Relaxed surfaces of LaMg6Ge2 (P4/mmm)

Miller indices refer to the conventional cell with roughly a = 4.4 Å, c = 10.6 Å. A slab's termination, or an adsorbate's site, needn't be the most stable one. Unless it was free, the lattice is the bulk crystal's, which may come from another functional.

A (001) slab (2 Ge, 1 La and 6 Mg atoms), relaxed in r2SCAN with the first 2 atoms held:
9
Lattice="4.3765 0 0 0 4.3765 0 0 0 23.8423" pbc="T T F"
La 0 0 10.752
Ge 2.188 2.188 12.017
Mg 2.188 0 7.817
Mg 0 2.188 7.817
Ge 2.188 2.188 9.443
Mg 2.188 0 13.678
Mg 0 2.188 13.678
Mg 0 0 15.956
Mg 2.188 2.188 16.004

A (001) slab with Cl added as an adsorbate (1 Cl, 4 Ge, 2 La and 12 Mg atoms), relaxed in r2SCAN with the first 10 atoms held:
19
Lattice="4.3765 4.3765 0 -4.3765 4.3765 0 0 0 23.8423" pbc="T T F"
Mg 0 2.188 6.567
Mg -2.188 4.376 6.567
Mg 2.188 4.376 6.567
Mg 0 6.565 6.567
Ge -2.188 2.188 8.193
Ge 2.188 2.188 8.193
La 0 0 9.502
La 0 4.376 9.502
Ge -2.188 2.188 10.767
Ge 2.188 2.188 10.767
Mg 0 6.504 12.319
Mg 0 2.235 12.403
Mg -2.244 4.371 12.511
Mg 2.244 4.371 12.511
Mg 0 4.72 14.716
Mg 0 8.118 14.847
Mg -1.722 2.086 14.913
Mg 1.722 2.086 14.913
Cl 0 1.088 16.616

A (001) slab with Cl added as an adsorbate (1 Cl, 4 Ge, 2 La and 12 Mg atoms), relaxed in r2SCAN with the first 10 atoms held:
19
Lattice="4.3765 4.3765 0 -4.3765 4.3765 0 0 0 23.8423" pbc="T T F"
Mg 0 0 6.637
Mg -2.188 2.188 6.589
Mg 2.188 2.188 6.589
Mg 0 4.376 6.637
Mg 0 2.188 8.914
Mg -2.188 4.376 8.914
Mg 2.188 4.376 8.914
Mg 0 6.565 8.914
Ge -2.188 2.188 10.575
Ge 2.188 2.188 10.575
La 0 0 11.932
La 0 4.376 11.932
Ge -2.188 2.188 13.069
Ge 2.188 2.188 13.135
Mg -0.015 2.188 14.779
Mg -2.188 4.362 14.779
Mg 2.188 4.391 14.779
Mg 0.015 6.565 14.779
Cl -2.188 2.188 16.456

A (001) slab with Cl added as an adsorbate (1 Cl, 4 Ge, 2 La and 12 Mg atoms), relaxed in r2SCAN with the first 10 atoms held:
19
Lattice="4.3765 4.3765 0 -4.3765 4.3765 0 0 0 23.8423" pbc="T T F"
Mg 0 2.188 6.567
Mg -2.188 4.376 6.567
Mg 2.188 4.376 6.567
Mg 0 6.565 6.567
Ge -2.188 2.188 8.193
Ge 2.188 2.188 8.193
La 0 0 9.502
La 0 4.376 9.502
Ge -2.188 2.188 10.767
Ge 2.188 2.188 10.767
Mg 0 2.193 12.434
Mg -2.183 4.376 12.434
Mg 2.183 4.376 12.434
Mg 0 6.56 12.434
Mg 0 0 14.63
Mg 0 4.376 14.682
Mg -2.188 2.188 14.774
Mg 2.188 2.188 14.774
Cl 0 0 16.903

A (001) slab (4 Ge, 2 La and 12 Mg atoms), relaxed in r2SCAN with the first 10 atoms held:
18
Lattice="4.3765 4.3765 0 -4.3765 4.3765 0 0 0 23.8423" pbc="T T F"
Mg 0 2.188 6.567
Mg -2.188 4.376 6.567
Mg 2.188 4.376 6.567
Mg 0 6.565 6.567
Ge -2.188 2.188 8.193
Ge 2.188 2.188 8.193
La 0 0 9.502
La 0 4.376 9.502
Ge -2.188 2.188 10.767
Ge 2.188 2.188 10.767
Mg 0 2.181 12.429
Mg -2.175 4.377 12.428
Mg 2.175 4.377 12.428
Mg 0 6.577 12.424
Mg -2.162 2.182 14.749
Mg 2.162 2.182 14.749
Mg 0 4.397 14.681
Mg 0 8.715 14.697
